Relaxed structures: Au(001) on Sc2O3(110) (bixbyite structure)

The metal film is strained to fit the substrate, and the learned potential PET-MAD placed it. DFT then relaxed the substrate's upper half and the film's two nearest planes, with the rest of the film rigid.

The substrate's slab alone (96 O and 64 Sc atoms), relaxed in r2SCAN+rVV10:
160
Lattice="8.4983 0 0 2.8328 16.0246 0 0 0 32.1273" pbc="T T F"
O 5.356 1.201 5.5
O 4.779 6.732 5.508
O 2.523 9.213 5.5
O 10.444 14.744 5.508
Sc 1.056 5.086 5.617
O 8.932 7.026 5.58
Sc 6.721 13.098 5.617
O 6.099 15.039 5.58
O 2.112 3.327 5.669
O 7.778 11.339 5.669
Sc 4.031 2.662 5.794
O 7.66 4.728 5.83
Sc 6.845 6.725 5.796
Sc 9.697 10.675 5.794
O 4.827 12.741 5.83
Sc 4.013 14.737 5.796
O 0.856 0.672 5.874
O 6.522 8.684 5.874
Sc 7.277 0.722 5.96
Sc 4.444 8.734 5.96
O 4.845 3.979 7
Sc 1.595 7.855 7.01
O 10.511 11.991 7
Sc 7.261 15.867 7.01
Sc 1.361 2.012 7.245
O 2.139 5.746 7.156
Sc 7.027 10.024 7.245
O 7.804 13.758 7.156
O 7.809 2.316 7.304
Sc 4.238 5.977 7.326
O 4.976 10.328 7.304
Sc 9.903 13.989 7.326
O 3.474 1.665 7.42
O 9.14 9.677 7.42
Sc 6.873 4.112 7.621
Sc 4.04 12.124 7.621
O 6.303 6.198 7.683
O 3.655 7.965 7.674
O 3.47 14.211 7.683
O 9.321 15.977 7.674
O 0.818 0.731 8.933
Sc 4.021 3.147 8.887
O 9.319 7.304 8.915
O 6.483 8.743 8.933
Sc 9.687 11.159 8.887
O 6.487 15.316 8.915
O 1.894 3.238 8.996
O 7.559 11.25 8.996
Sc 7.296 1.279 9.107
Sc 1.614 5.287 9.134
Sc 4.463 9.291 9.107
Sc 7.28 13.3 9.134
O 8.089 4.862 9.195
O 5.256 12.874 9.195
O 6.062 3.002 9.269
O 3.776 5.174 9.267
O 3.229 11.015 9.269
O 9.441 13.187 9.267
Sc 7.292 6.878 9.362
Sc 4.459 14.89 9.362
O 6.336 0.096 10.507
O 3.503 8.108 10.507
Sc 1.61 1.864 10.559
O 3.761 2.042 10.587
Sc 7.275 9.876 10.559
O 9.427 10.054 10.587
Sc 7.076 4.009 10.836
O 6.078 5.863 10.77
Sc 1.416 8.01 10.808
Sc 4.243 12.021 10.836
O 3.245 13.876 10.77
Sc 7.081 16.023 10.808
O 8.086 2.149 10.91
O 5.253 10.161 10.91
O 1.897 5.97 11.083
Sc 4.046 6.153 11.085
O 7.563 13.982 11.083
Sc 9.712 14.165 11.085
O 7.829 7.912 11.157
O 4.996 15.925 11.157
Sc 6.876 1.147 12.319
Sc 4.043 9.16 12.319
O 1.894 2.821 12.402
O 8.089 4.99 12.41
O 7.56 10.833 12.402
O 5.256 13.002 12.41
O 6.07 3.14 12.473
O 3.237 11.152 12.473
Sc 4.039 2.721 12.59
Sc 6.878 6.715 12.57
Sc 9.705 10.733 12.59
Sc 4.045 14.728 12.57
O 4.844 0.722 12.72
O 3.76 4.774 12.662
O 4.843 7.283 12.732
O 2.011 8.734 12.72
O 9.425 12.787 12.662
O 10.509 15.296 12.732
Sc 1.614 4.873 12.848
Sc 7.28 12.886 12.848
O 7.821 1.776 14.045
O 7.697 7.995 13.977
O 4.988 9.788 14.045
O 4.864 16.008 13.977
Sc 7.284 3.85 14.051
Sc 4.451 11.862 14.051
Sc 1.414 2.002 14.259
Sc 4.239 6.008 14.293
O 2.166 6.34 14.259
Sc 7.079 10.014 14.259
Sc 9.905 14.021 14.293
O 7.831 14.352 14.259
O 6.326 5.66 14.366
O 3.494 13.672 14.366
Sc 4.029 0.152 14.513
Sc 9.694 8.164 14.513
O 3.49 2.231 14.574
O 9.155 10.243 14.574
O 0.822 4.009 14.651
O 6.487 12.021 14.651
Sc 6.846 7.106 15.805
Sc 4.013 15.118 15.805
O 6.454 3.248 15.867
O 3.641 4.715 15.92
O 4.737 7.242 15.9
O 3.621 11.261 15.867
O 9.306 12.728 15.92
O 10.403 15.254 15.9
O 0.93 1.198 16.133
Sc 7.281 1.267 16.063
Sc 1.636 5.294 16.142
O 6.595 9.211 16.133
Sc 4.448 9.279 16.063
Sc 7.302 13.306 16.142
O 5.215 0.88 16.156
O 8.916 7.011 16.218
O 2.382 8.893 16.156
O 6.083 15.023 16.218
Sc 4.385 2.84 16.459
Sc 10.05 10.852 16.459
O 9.204 4.085 17.477
Sc 4.487 5.781 17.463
O 6.58 5.99 17.46
O 6.372 12.097 17.477
Sc 10.152 13.793 17.463
O 3.748 14.003 17.46
Sc 7.033 3.984 17.646
Sc 9.903 7.987 17.61
Sc 4.2 11.997 17.646
Sc 7.07 15.999 17.61
O 3.154 1.708 17.816
Sc 1.152 2.216 17.805
O 2.604 6.429 17.837
O 8.82 9.72 17.816
Sc 6.817 10.229 17.805
O 8.27 14.441 17.837
O 7.653 1.958 17.983
O 4.82 9.97 17.983
O 5.056 3.922 18.064
O 2.224 11.934 18.064

The strained film alone (64 Au atoms), relaxed in r2SCAN+rVV10:
64
Lattice="8.4983 0 0 2.8328 16.0246 0 0 0 32.1273" pbc="T T F"
Au 2.234 0.599 20.126
Au 6.483 0.599 20.126
Au 4.181 2.602 20.126
Au 8.43 2.602 20.126
Au 1.88 4.605 20.126
Au 6.129 4.605 20.126
Au 3.827 6.608 20.126
Au 8.076 6.608 20.126
Au 1.525 8.611 20.126
Au 5.775 8.611 20.126
Au 3.473 10.614 20.126
Au 7.722 10.614 20.126
Au 5.421 12.617 20.126
Au 9.67 12.617 20.126
Au 3.119 14.62 20.126
Au 7.368 14.62 20.126
Au 0.109 0.6 22.129
Au 4.358 0.6 22.129
Au 2.057 2.603 22.129
Au 6.306 2.603 22.129
Au 4.004 4.607 22.129
Au 8.254 4.607 22.129
Au 1.703 6.61 22.129
Au 5.952 6.61 22.129
Au 3.65 8.613 22.129
Au 7.899 8.613 22.129
Au 5.598 10.616 22.129
Au 9.847 10.616 22.129
Au 3.296 12.619 22.129
Au 7.545 12.619 22.129
Au 5.244 14.622 22.129
Au 9.493 14.622 22.129
Au 2.238 0.605 24.148
Au 6.487 0.605 24.148
Au 4.186 2.608 24.148
Au 8.435 2.608 24.148
Au 1.884 4.611 24.148
Au 6.133 4.611 24.148
Au 3.831 6.614 24.148
Au 8.081 6.614 24.148
Au 1.53 8.617 24.148
Au 5.779 8.617 24.148
Au 3.477 10.62 24.148
Au 7.727 10.62 24.148
Au 5.425 12.624 24.148
Au 9.674 12.624 24.148
Au 3.123 14.627 24.148
Au 7.372 14.627 24.148
Au 0.113 0.605 26.198
Au 4.363 0.605 26.198
Au 2.061 2.608 26.198
Au 6.31 2.608 26.198
Au 4.009 4.611 26.198
Au 8.258 4.611 26.198
Au 1.707 6.614 26.198
Au 5.956 6.614 26.198
Au 3.654 8.617 26.198
Au 7.904 8.617 26.198
Au 5.602 10.62 26.198
Au 9.851 10.62 26.198
Au 3.3 12.623 26.198
Au 7.55 12.623 26.198
Au 5.248 14.627 26.198
Au 9.497 14.627 26.198
